Relaxed structures from a DFT study of a C dangling bond (backed by three Si) near the interface of SiO2 on the polar faces of 4H-SiC

They can include metastable forms and reference structures, such as a clean host or a free molecule. Learned potentials proposed many of the starting structures, and made any amorphous part.

A reaction's end (C91H9O63Si120, charge -1), relaxed in r2SCAN:
283
Lattice="11.0972 0 0 -0.4268 11.089 0 -0.8096 0.6209 25.9901" pbc="T T T"
C 4.042 4.637 0.509
C 4.952 1.623 0.65
C 3.164 7.615 0.625
C 10.88 0.046 0.735
C 7.986 1.042 0.724
C 10.221 2.85 0.666
C 6.965 3.866 0.735
C 0.968 5.275 0.727
C 9.198 6.139 0.741
C 6.119 6.884 0.685
C 8.257 9.028 0.71
C 1.946 2.347 0.761
C 0.192 8.259 0.805
C 5.306 9.819 0.785
C 2.333 10.538 0.756
H 9.425 3.572 0.876
Si 3.659 2.894 1.238
Si 2.746 5.842 1.171
Si 6.619 2.172 1.341
Si 5.746 5.155 1.325
Si 4.867 8.09 1.332
Si 1.894 8.802 1.341
Si 7.038 10.323 1.269
Si 1.476 0.635 1.367
Si 0.67 3.54 1.373
Si -0.229 6.562 1.428
Si 7.815 7.287 1.383
Si 9.977 9.456 1.371
Si 4.041 11.04 1.364
Si 9.672 1.292 1.472
Si 8.231 4.837 1.638
C 2.732 5.846 3.127
C 6.597 2.16 3.232
C 3.624 2.891 3.166
C 5.667 5.108 3.228
C 4.87 8.076 3.223
C 1.9 8.801 3.232
C 7.026 10.328 3.192
C 4.033 11.036 3.244
C 1.47 0.66 3.252
C 9.61 1.37 3.311
C 0.628 3.599 3.252
C 8.757 4.325 3.334
C -0.243 6.564 3.284
C 7.87 7.391 3.272
C 10.004 9.517 3.256
Si 3.182 1.178 3.849
Si 5.302 3.395 3.849
Si 2.345 4.123 3.815
Si 7.415 5.624 3.765
Si 4.426 6.342 3.834
Si 1.477 7.067 3.842
Si 6.586 8.595 3.848
Si 6.17 0.441 3.854
Si 0.209 1.89 3.906
Si 8.311 2.623 3.879
Si 10.444 4.827 3.885
Si 9.567 7.813 3.895
Si 3.601 9.307 3.864
Si 0.615 10.023 3.872
Si 8.724 10.742 3.889
C 2.34 4.127 5.735
C 7.426 5.611 5.735
C 4.441 6.354 5.741
C 1.483 7.075 5.747
C 6.163 0.423 5.755
C 3.178 1.176 5.759
C 0.196 1.898 5.789
C 8.293 2.626 5.77
C 5.311 3.382 5.753
C 10.444 4.851 5.772
C 9.581 7.809 5.78
C 6.573 8.577 5.751
C 3.597 9.31 5.764
C 0.615 10.032 5.774
C 8.719 10.755 5.778
Si 8.711 4.374 6.349
Si 1.476 0.671 6.397
Si 9.573 1.397 6.381
Si 6.584 2.142 6.376
Si 3.611 2.897 6.383
Si 0.634 3.631 6.376
Si 5.732 5.122 6.352
Si 2.755 5.848 6.38
Si -0.224 6.578 6.371
Si 7.851 7.325 6.355
Si 4.874 8.074 6.376
Si 1.899 8.8 6.385
Si 10.004 9.532 6.397
Si 7.007 10.283 6.395
Si 4.031 11.031 6.386
C 8.724 4.364 8.246
C 5.718 5.118 8.249
C 7.855 7.341 8.244
C 1.474 0.675 8.295
C 9.573 1.396 8.261
C 6.577 2.133 8.267
C 3.607 2.891 8.29
C 0.639 3.632 8.262
C 2.751 5.847 8.286
C -0.219 6.586 8.254
C 4.878 8.072 8.277
C 1.899 8.802 8.284
C 10.006 9.542 8.288
C 7.009 10.288 8.293
C 4.029 11.027 8.291
Si 10.031 3.115 8.848
Si 6.987 3.867 8.837
Si 9.153 6.12 8.827
Si 7.869 0.925 8.917
Si 4.878 1.659 8.939
Si 1.904 2.406 8.925
Si 4.028 4.615 8.918
Si 1.045 5.351 8.912
Si 6.158 6.837 8.89
Si 3.181 7.571 8.919
Si 0.191 8.306 8.903
Si 8.29 9.052 8.905
Si 5.303 9.791 8.924
Si 2.325 10.528 8.916
Si -0.67 11.272 8.909
C 10.045 3.103 10.717
C 6.979 3.856 10.695
C 9.155 6.126 10.683
C 7.873 0.93 10.834
C 1.901 2.415 10.838
C 4.031 4.616 10.833
C 1.045 5.349 10.829
C 6.159 6.837 10.795
C 3.185 7.574 10.831
C 0.187 8.302 10.8
C 8.29 9.053 10.807
C 5.303 9.792 10.834
C 2.321 10.531 10.811
C -0.673 11.281 10.807
C 4.874 1.657 10.875
Si 8.726 4.362 11.11
Si 1.466 0.682 11.417
Si 5.765 5.1 11.396
Si -0.265 6.568 11.404
Si 7.875 7.306 11.395
Si 1.89 8.806 11.427
Si 10.007 9.55 11.404
Si 7.015 10.287 11.447
Si 9.582 1.434 11.457
Si 6.6 2.172 11.456
Si 3.595 2.908 11.505
Si 0.597 3.628 11.461
Si 2.757 5.85 11.462
Si 4.895 8.067 11.469
Si 4.016 11.005 11.484
C 8.733 4.346 12.837
C 1.471 0.684 13.278
C 5.809 5.087 13.282
C -0.292 6.541 13.311
C 7.894 7.278 13.298
C 1.871 8.804 13.306
C 10.01 9.566 13.279
C 7.015 10.287 13.339
C 9.579 1.46 13.443
C 6.614 2.184 13.395
C 0.559 3.633 13.422
C 2.777 5.866 13.373
C 4.912 8.062 13.418
C 4.013 10.988 13.411
C 3.577 2.927 13.474
Si 7.63 5.445 13.811
Si 8.349 2.886 13.894
Si 10.189 4.8 13.864
Si 4.548 6.306 13.935
Si 1.414 7.08 13.908
Si 9.589 7.822 13.861
Si 0.611 10.052 13.899
Si 8.723 10.786 13.941
Si 6.163 0.435 13.972
Si 3.158 1.154 13.973
Si 0.22 1.881 14.004
Si 5.342 3.419 13.973
Si 6.655 8.534 13.975
Si 3.55 9.224 14.042
Si 2.242 4.202 14.053
C 8.713 4.415 15.163
H 1.252 7.155 15.356
O 9.531 7.957 15.495
O 0.664 10.22 15.549
O 6.052 0.437 15.591
O 2.954 1.033 15.608
O 5.505 3.631 15.609
O 4.787 6.172 15.568
O 6.98 8.574 15.611
O 8.727 10.532 15.576
O 0.426 1.668 15.669
O 1.992 4.485 15.674
O 3.319 8.953 15.664
Si 8.479 9.02 16.142
Si 1.527 0.552 16.236
H 8.692 4.455 16.249
Si 5.184 4.922 16.533
H 10.396 1.764 17.094
Si 2.397 5.14 17.109
O 2.436 6.757 17.108
Si 3.072 8.254 17.121
Si 6.218 0.755 17.15
O 7.445 1.792 17.316
O 3.879 4.581 17.426
O 4.882 1.465 17.748
O 6.277 5.288 17.663
O 8.746 8.976 17.711
O 4.536 8.184 17.791
O 1.221 11.51 17.838
O 6.073 10.413 17.874
O 10.012 1.536 17.953
O 2.087 9.112 18.08
O 1.498 4.589 18.336
Si 8.601 2.154 18.389
O 8.719 3.777 18.528
Si 5.57 9.073 18.643
O 8.944 6.496 18.696
Si 8.382 8.001 18.944
O 6.769 8.069 19.047
Si 1.474 10.333 18.954
Si 4.557 2.221 19.149
O 2.994 2.606 19.275
Si 5.888 5.045 19.26
O 5.492 3.489 19.417
Si 8.708 5.089 19.483
Si 1.887 3.709 19.658
H 4.838 5.94 19.735
O 0.059 10.021 19.657
O 8.153 1.433 19.768
O 4.84 9.558 19.985
O 7.234 5.238 20.141
O 0.53 3.001 20.189
O 2.501 10.68 20.181
O 4.969 1.167 20.292
O 9.026 8.612 20.277
O 9.825 4.898 20.624
Si 4.056 10.772 20.685
Si 10.085 9.7 20.829
O 2.447 4.651 20.878
Si 8.665 1.177 21.279
Si -0.512 3.622 21.282
O 9.266 11.008 21.321
O 9.499 2.513 21.684
O 1.077 6.707 21.743
O -0.245 9.007 22.07
O 7.347 0.946 22.205
Si 1.668 5.255 22.179
O 4.526 10.677 22.229
O 0.42 4.223 22.483
Si 0.197 7.621 22.755
Si 5.633 11.525 23.082
O 9.992 6.735 23.173
O 2.536 5.515 23.511
O 5.23 1.571 23.844
O 1.129 7.925 24.045
O 8.896 4.39 24.081
O 9.758 1.883 24.194
O 4.075 3.689 24.221
O 3.914 8.139 24.229
O 5.077 5.971 24.318
O 6.66 8.223 24.283
O 2.427 10.1 24.335
O 8.732 10.267 24.323
O 6.187 10.64 24.293
O 0.032 11.15 24.321
O 2.63 1.558 24.365
Si 9.621 5.827 24.459
Si 3.671 5.17 24.632
Si 4.076 2.198 24.763
Si 5.299 7.5 24.825
Si 2.442 8.542 24.767
Si 7.313 9.633 24.856
Si 1.522 11.288 24.908
Si 9.655 11.523 24.862
Si 8.876 3.008 24.969
O 7.481 2.113 25.304
O -0.064 5.657 25.277
O 8.57 6.732 25.299
H 6.28 4.485 25.642
H 1.043 2.997 25.658
H -0.64 8.831 25.7
H 4.461 10.449 25.682

A reaction's end (C91H9O63Si120, charge -1), relaxed in r2SCAN:
283
Lattice="11.0972 0 0 -0.4268 11.089 0 -0.8096 0.6209 25.9901" pbc="T T T"
C 4.062 4.631 0.501
C 4.925 1.637 0.645
C 3.168 7.621 0.628
C 7.952 1.031 0.737
C 0.972 5.3 0.73
C 6.155 6.854 0.697
C 8.271 9.027 0.703
C 10.845 0.112 0.764
C 1.879 2.382 0.761
C 10 3.051 0.786
C 7.027 3.888 0.771
C 9.179 6.064 0.815
C 0.18 8.285 0.805
C 5.299 9.812 0.787
C 2.313 10.558 0.759
Si 3.627 2.9 1.224
Si 2.76 5.844 1.165
Si 6.609 2.236 1.304
Si 8.665 4.304 1.349
Si 5.786 5.08 1.262
Si 7.848 7.312 1.343
Si 4.881 8.074 1.328
Si 1.893 8.815 1.339
Si 7.028 10.326 1.273
Si 1.453 0.662 1.375
Si 0.589 3.576 1.377
Si -0.235 6.577 1.433
Si 9.978 9.499 1.371
Si 4.034 11.049 1.356
Si 9.621 1.368 1.49
C 2.748 5.842 3.127
C 6.591 2.137 3.233
C 3.619 2.898 3.161
C 5.718 5.118 3.2
C 7.872 7.315 3.233
C 4.875 8.069 3.218
C 1.903 8.803 3.232
C 7.03 10.305 3.196
C 4.032 11.034 3.241
C 1.466 0.667 3.26
C 9.599 1.387 3.331
C 0.617 3.608 3.262
C 8.743 4.359 3.263
C -0.222 6.571 3.291
C 9.997 9.52 3.258
Si 3.184 1.18 3.848
Si 5.318 3.386 3.826
Si 2.34 4.123 3.813
Si 7.434 5.583 3.842
Si 4.45 6.335 3.819
Si 1.495 7.069 3.845
Si 6.59 8.566 3.831
Si 6.17 0.432 3.854
Si 0.205 1.896 3.913
Si 8.29 2.639 3.875
Si 10.436 4.84 3.885
Si 9.577 7.8 3.881
Si 3.606 9.306 3.857
Si 0.616 10.025 3.873
Si 8.722 10.752 3.892
C 5.311 3.379 5.743
C 2.342 4.125 5.735
C 7.44 5.595 5.748
C 4.449 6.345 5.734
C 1.491 7.074 5.749
C 6.587 8.563 5.739
C 6.167 0.413 5.758
C 3.182 1.172 5.76
C 0.199 1.897 5.795
C 8.295 2.631 5.77
C 10.444 4.85 5.775
C 9.582 7.806 5.771
C 3.605 9.304 5.76
C 0.619 10.029 5.775
C 8.722 10.754 5.78
Si 1.48 0.669 6.398
Si 9.575 1.397 6.381
Si 6.584 2.137 6.37
Si 3.613 2.894 6.38
Si 0.639 3.63 6.377
Si 8.726 4.361 6.366
Si 5.727 5.11 6.354
Si 2.761 5.844 6.379
Si -0.218 6.577 6.368
Si 7.862 7.324 6.359
Si 4.881 8.066 6.368
Si 1.905 8.798 6.385
Si 10.007 9.531 6.394
Si 7.012 10.276 6.392
Si 4.035 11.026 6.386
C 5.725 5.113 8.248
C 7.861 7.334 8.243
C 1.477 0.672 8.295
C 9.575 1.394 8.261
C 6.58 2.129 8.263
C 3.612 2.888 8.288
C 0.643 3.63 8.264
C 8.729 4.36 8.254
C 2.756 5.844 8.285
C -0.215 6.585 8.252
C 4.884 8.067 8.271
C 1.905 8.799 8.284
C 10.009 9.537 8.286
C 7.013 10.281 8.291
C 4.032 11.023 8.291
Si 6.991 3.86 8.839
Si 9.16 6.116 8.83
Si 7.872 0.92 8.915
Si 4.881 1.655 8.938
Si 1.908 2.404 8.925
Si 10.037 3.109 8.852
Si 4.032 4.611 8.918
Si 1.05 5.349 8.912
Si 6.162 6.833 8.889
Si 3.186 7.568 8.917
Si 0.196 8.303 8.903
Si 8.295 9.048 8.905
Si 5.307 9.787 8.922
Si 2.329 10.525 8.917
Si -0.666 11.269 8.909
C 10.049 3.099 10.719
C 6.983 3.852 10.696
C 9.16 6.123 10.684
C 7.876 0.926 10.833
C 1.905 2.412 10.838
C 4.035 4.613 10.832
C 1.049 5.346 10.828
C 6.164 6.833 10.793
C 3.19 7.571 10.83
C 0.191 8.299 10.8
C 8.294 9.049 10.806
C 5.307 9.788 10.833
C 2.325 10.527 10.811
C -0.67 11.277 10.807
C 4.878 1.654 10.874
Si 8.73 4.358 11.111
Si 1.47 0.679 11.417
Si 5.769 5.096 11.396
Si -0.26 6.565 11.405
Si 7.879 7.303 11.396
Si 1.894 8.803 11.427
Si 10.011 9.546 11.405
Si 7.018 10.283 11.447
Si 9.585 1.429 11.458
Si 6.603 2.167 11.456
Si 3.599 2.904 11.505
Si 0.602 3.625 11.463
Si 2.761 5.847 11.461
Si 4.899 8.064 11.469
Si 4.02 11.002 11.485
C 8.736 4.343 12.837
C 1.474 0.681 13.278
C 5.812 5.084 13.281
C -0.288 6.538 13.312
C 7.898 7.275 13.298
C 1.875 8.8 13.306
C 10.014 9.562 13.279
C 7.018 10.283 13.34
C 9.582 1.456 13.443
C 6.617 2.18 13.394
C 0.562 3.63 13.423
C 2.78 5.862 13.372
C 4.916 8.059 13.417
C 4.017 10.984 13.411
C 3.58 2.924 13.474
Si 7.633 5.442 13.811
Si 8.353 2.883 13.894
Si 10.192 4.797 13.865
Si 4.551 6.303 13.933
Si 1.418 7.077 13.909
Si 9.593 7.819 13.862
Si 0.615 10.049 13.899
Si 8.726 10.782 13.942
Si 6.167 0.432 13.974
Si 3.161 1.151 13.973
Si 0.223 1.878 14.005
Si 5.345 3.416 13.973
Si 6.659 8.531 13.976
Si 3.554 9.22 14.043
Si 2.244 4.199 14.055
C 8.715 4.411 15.163
H 1.259 7.151 15.357
O 9.534 7.953 15.495
O 0.669 10.217 15.548
O 6.056 0.437 15.592
O 2.956 1.031 15.607
O 5.508 3.628 15.607
O 4.786 6.169 15.565
O 6.985 8.571 15.612
O 8.731 10.528 15.577
O 0.428 1.665 15.669
O 1.992 4.485 15.675
O 3.327 8.947 15.664
Si 8.483 9.017 16.146
Si 1.53 0.55 16.236
H 8.695 4.451 16.249
Si 5.184 4.919 16.53
H 10.392 1.752 17.105
Si 2.397 5.136 17.113
O 2.442 6.753 17.11
Si 3.08 8.25 17.124
Si 6.217 0.753 17.154
O 7.442 1.791 17.324
O 3.88 4.573 17.422
O 4.877 1.459 17.749
O 6.276 5.294 17.655
O 8.754 8.971 17.713
O 4.543 8.182 17.796
O 1.224 11.511 17.837
O 6.078 10.411 17.874
O 10.005 1.525 17.963
O 2.092 9.112 18.076
O 1.5 4.586 18.341
Si 8.599 2.156 18.396
O 8.726 3.78 18.516
Si 5.578 9.072 18.648
O 8.959 6.491 18.696
Si 8.394 7.995 18.948
Si 1.478 10.332 18.952
O 6.78 8.071 19.052
Si 4.558 2.222 19.15
O 2.997 2.612 19.288
Si 5.887 5.046 19.252
O 5.501 3.487 19.401
Si 8.713 5.085 19.482
Si 1.884 3.712 19.672
H 4.834 5.936 19.728
O 0.063 10.02 19.653
O 8.147 1.46 19.785
O 4.848 9.56 19.989
O 7.236 5.248 20.125
O 0.528 3.001 20.203
O 2.507 10.681 20.174
O 4.976 1.168 20.291
O 9.049 8.594 20.281
O 9.807 4.874 20.641
Si 4.059 10.775 20.685
Si -1.004 9.698 20.829
O 2.438 4.661 20.888
Si 8.661 1.171 21.29
Si -0.514 3.609 21.306
O 9.254 10.996 21.305
O 9.516 2.484 21.723
O 1.051 6.706 21.749
O -0.226 9.031 22.079
O 7.346 0.92 22.215
Si 1.659 5.262 22.194
O 4.513 10.681 22.231
H 6.693 3.97 22.25
O 0.416 4.226 22.499
H 6.156 3.741 22.708
Si 0.199 7.64 22.767
Si 5.619 11.528 23.089
O 9.972 6.798 23.203
O 2.53 5.537 23.519
O 5.22 1.575 23.848
O 1.151 7.918 24.047
O 8.853 4.467 24.095
O 4.05 3.69 24.177
O 9.771 2.054 24.315
O 5.062 6.005 24.266
O 3.95 8.21 24.279
O 6.686 8.241 24.278
O 2.372 10.114 24.332
O 8.698 10.391 24.331
O 6.148 10.636 24.308
O -0.012 11.244 24.336
O 2.62 1.573 24.363
Si 9.594 5.882 24.481
Si 3.694 5.172 24.613
Si 4.066 2.215 24.76
Si 5.327 7.502 24.822
Si 2.45 8.562 24.773
Si 7.315 9.667 24.843
Si 1.489 11.319 24.908
Si 9.62 11.646 24.89
Si 8.775 3.132 25.052
O 7.489 2.06 25.322
O -0.085 5.668 25.286
O 8.576 6.794 25.357
H 0.986 3.013 25.656
H -0.651 8.859 25.7
H 4.461 10.444 25.685

A reaction's end (C91H9O63Si120, charge -1), relaxed in r2SCAN:
283
Lattice="11.0972 0 0 -0.4268 11.089 0 -0.8096 0.6209 25.9901" pbc="T T T"
C 4.057 4.64 0.512
C 9.23 6.307 0.645
C 3.16 7.627 0.627
C 7.939 1.01 0.706
C 4.92 1.622 0.653
C 0.964 5.303 0.728
C 6.146 6.872 0.7
C 8.268 9.069 0.692
C 10.845 0.108 0.763
C 1.888 2.387 0.766
C 10.066 3.006 0.778
C 6.984 3.885 0.774
H 8.884 5.289 0.803
C 0.202 8.312 0.808
C 5.288 9.813 0.782
C 2.31 10.567 0.756
Si 3.626 2.893 1.239
Si 2.748 5.853 1.175
Si 5.739 5.135 1.304
Si 7.834 7.385 1.323
Si 4.864 8.088 1.336
Si 1.897 8.834 1.346
Si 7.018 10.333 1.254
Si 1.446 0.667 1.379
Si 6.602 2.157 1.381
Si 0.605 3.581 1.389
Si -0.202 6.611 1.427
Si 9.986 9.509 1.374
Si 4.022 11.043 1.363
Si 9.592 1.361 1.525
Si 8.584 3.666 1.681
C 2.748 5.844 3.13
C 3.608 2.902 3.167
C 5.727 5.111 3.202
C 7.869 7.332 3.209
C 4.869 8.071 3.22
C 1.902 8.807 3.236
C 7.025 10.318 3.188
C 4.023 11.024 3.243
C 1.471 0.667 3.261
C 6.53 2.13 3.27
C 0.609 3.609 3.269
C -0.217 6.575 3.277
C 9.997 9.509 3.257
C 9.63 1.339 3.364
C 8.748 4.422 3.352
Si 8.289 2.612 3.786
Si 2.331 4.123 3.819
Si 4.447 6.338 3.823
Si 1.494 7.075 3.845
Si 6.588 8.578 3.822
Si 6.151 0.425 3.871
Si 3.184 1.177 3.852
Si 0.206 1.883 3.925
Si 5.298 3.38 3.853
Si 10.443 4.859 3.899
Si 7.442 5.612 3.856
Si 9.577 7.796 3.874
Si 3.599 9.305 3.865
Si 0.611 10.028 3.876
Si 8.728 10.736 3.906
C 2.34 4.123 5.738
C 4.447 6.342 5.732
C 1.488 7.072 5.748
C 6.586 8.561 5.733
C 6.163 0.406 5.766
C 3.181 1.171 5.763
C 0.199 1.896 5.804
C 8.29 2.615 5.754
C 5.308 3.382 5.756
C 10.447 4.849 5.781
C 7.433 5.6 5.753
C 9.58 7.8 5.767
C 3.601 9.301 5.764
C 0.616 10.028 5.777
C 8.716 10.741 5.79
Si 1.476 0.668 6.402
Si 9.564 1.396 6.375
Si 6.594 2.135 6.367
Si 3.611 2.892 6.386
Si 0.636 3.627 6.384
Si 8.719 4.342 6.35
Si 5.726 5.111 6.363
Si 2.757 5.842 6.379
Si -0.222 6.574 6.372
Si 7.86 7.323 6.361
Si 4.881 8.064 6.367
Si 1.901 8.796 6.387
Si 10.004 9.525 6.397
Si 7.009 10.271 6.397
Si 4.033 11.023 6.391
C 8.726 4.355 8.248
C 7.859 7.333 8.244
C 1.476 0.668 8.299
C 9.574 1.388 8.262
C 6.576 2.125 8.265
C 3.609 2.885 8.293
C 0.641 3.627 8.269
C 5.722 5.112 8.253
C 2.755 5.841 8.285
C -0.216 6.582 8.255
C 4.883 8.063 8.271
C 1.903 8.796 8.285
C 10.008 9.532 8.289
C 7.01 10.276 8.296
C 4.029 11.019 8.295
Si 10.033 3.104 8.85
Si 6.99 3.855 8.838
Si 9.157 6.109 8.827
Si 7.871 0.918 8.915
Si 4.88 1.651 8.939
Si 1.906 2.4 8.928
Si 4.03 4.608 8.92
Si 1.048 5.345 8.913
Si 6.161 6.83 8.891
Si 3.185 7.565 8.918
Si 0.194 8.3 8.906
Si 8.293 9.044 8.907
Si 5.305 9.783 8.925
Si 2.327 10.522 8.919
Si -0.669 11.265 8.909
C 10.047 3.095 10.719
C 6.981 3.848 10.696
C 9.158 6.118 10.683
C 7.874 0.921 10.834
C 1.904 2.408 10.84
C 4.033 4.609 10.834
C 1.048 5.343 10.83
C 6.162 6.83 10.795
C 3.189 7.567 10.83
C 0.19 8.295 10.802
C 8.293 9.044 10.808
C 5.306 9.783 10.835
C 2.323 10.523 10.813
C -0.671 11.273 10.808
C 4.876 1.65 10.876
Si 8.728 4.354 11.11
Si 1.468 0.674 11.417
Si 5.768 5.092 11.396
Si -0.262 6.561 11.405
Si 7.879 7.298 11.396
Si 1.893 8.798 11.427
Si 10.01 9.542 11.406
Si 7.017 10.279 11.446
Si 9.583 1.425 11.457
Si 6.602 2.163 11.456
Si 3.597 2.9 11.505
Si 0.599 3.621 11.462
Si 2.76 5.843 11.462
Si 4.898 8.06 11.47
Si 4.018 10.997 11.484
C 8.735 4.338 12.838
C 1.473 0.676 13.278
C 5.811 5.08 13.282
C -0.29 6.534 13.313
C 7.897 7.271 13.299
C 1.874 8.796 13.306
C 10.013 9.558 13.28
C 7.018 10.278 13.339
C 9.581 1.452 13.444
C 6.616 2.175 13.396
C 0.561 3.626 13.423
C 2.779 5.858 13.373
C 4.915 8.054 13.419
C 4.016 10.979 13.411
C 3.579 2.92 13.474
Si 7.632 5.438 13.811
Si 8.352 2.878 13.894
Si 10.191 4.792 13.865
Si 4.55 6.298 13.934
Si 1.416 7.072 13.909
Si 9.592 7.815 13.862
Si 0.614 10.044 13.898
Si 8.725 10.778 13.941
Si 6.166 0.426 13.971
Si 3.161 1.147 13.971
Si 0.222 1.874 14.003
Si 5.344 3.411 13.973
Si 6.658 8.526 13.975
Si 3.553 9.216 14.042
Si 2.244 4.194 14.053
C 8.715 4.407 15.163
H 1.256 7.147 15.357
O 9.533 7.949 15.497
O 0.669 10.213 15.548
O 6.058 0.423 15.59
O 2.958 1.028 15.605
O 5.507 3.623 15.609
O 4.786 6.164 15.568
O 6.982 8.566 15.612
O 8.729 10.523 15.578
O 0.429 1.661 15.668
O 1.993 4.477 15.675
O 3.324 8.943 15.664
Si 8.481 9.012 16.144
Si 1.532 0.547 16.231
H 8.694 4.448 16.249
Si 5.184 4.914 16.532
Si 6.221 0.743 17.149
H 10.399 1.749 17.089
Si 2.397 5.13 17.111
O 2.438 6.747 17.11
Si 3.077 8.243 17.121
O 7.449 1.778 17.317
O 3.88 4.57 17.425
O 4.884 1.457 17.74
O 6.276 5.282 17.662
O 8.747 8.966 17.713
O 4.541 8.172 17.791
O 1.229 11.508 17.832
O 6.074 10.404 17.879
O 10.016 1.533 17.951
O 2.091 9.106 18.076
O 1.5 4.577 18.339
Si 8.606 2.153 18.384
O 8.719 3.777 18.506
Si 5.572 9.062 18.645
O 8.947 6.486 18.698
Si 8.387 7.991 18.947
Si 1.476 10.329 18.945
Si 4.558 2.21 19.142
O 6.774 8.064 19.056
O 2.994 2.59 19.27
Si 5.886 5.035 19.258
O 5.491 3.479 19.413
Si 8.706 5.077 19.478
O 0.053 10.024 19.636
Si 1.889 3.693 19.659
H 4.838 5.93 19.735
O 8.162 1.457 19.776
O 4.834 9.543 19.985
O 7.234 5.225 20.137
O 0.534 2.986 20.196
O 2.497 10.672 20.176
O 4.973 1.153 20.281
O 9.044 8.593 20.28
O 9.816 4.867 20.623
Si 4.052 10.762 20.679
Si 10.092 9.699 20.817
O 2.457 4.63 20.88
Si 8.665 1.174 21.284
Si -0.507 3.605 21.291
O 9.253 10.993 21.307
O 9.521 2.486 21.722
O 1.119 6.71 21.719
O -0.206 9.025 22.052
O 7.339 0.943 22.2
Si 1.677 5.249 22.172
O 4.516 10.673 22.224
O 0.421 4.231 22.481
Si 0.236 7.632 22.722
O 10.028 6.741 23.111
Si 5.614 11.538 23.072
O 2.538 5.504 23.513
O 5.203 1.581 23.822
O 1.15 7.912 24.029
O 4.115 3.705 24.239
O 8.793 4.539 24.177
O 9.752 2.062 24.312
O 5.071 6.007 24.306
O 3.923 8.198 24.265
O 6.653 8.268 24.282
O 2.36 10.122 24.33
O 8.698 10.406 24.316
O 6.154 10.664 24.297
O -0.012 11.271 24.322
O 2.618 1.591 24.359
Si 9.617 5.944 24.451
Si 3.683 5.179 24.627
Si 4.069 2.208 24.77
Si 5.304 7.529 24.826
Si 2.431 8.571 24.772
Si 7.315 9.69 24.835
Si 1.485 11.335 24.907
Si 9.622 11.652 24.896
Si 8.795 3.147 25.066
O 8.699 7.051 25.228
O 7.432 2.163 25.312
O -0.088 5.691 25.281
H 0.992 3.02 25.661
H 6.288 4.513 25.679
H -0.631 8.882 25.704
H 4.44 10.445 25.68
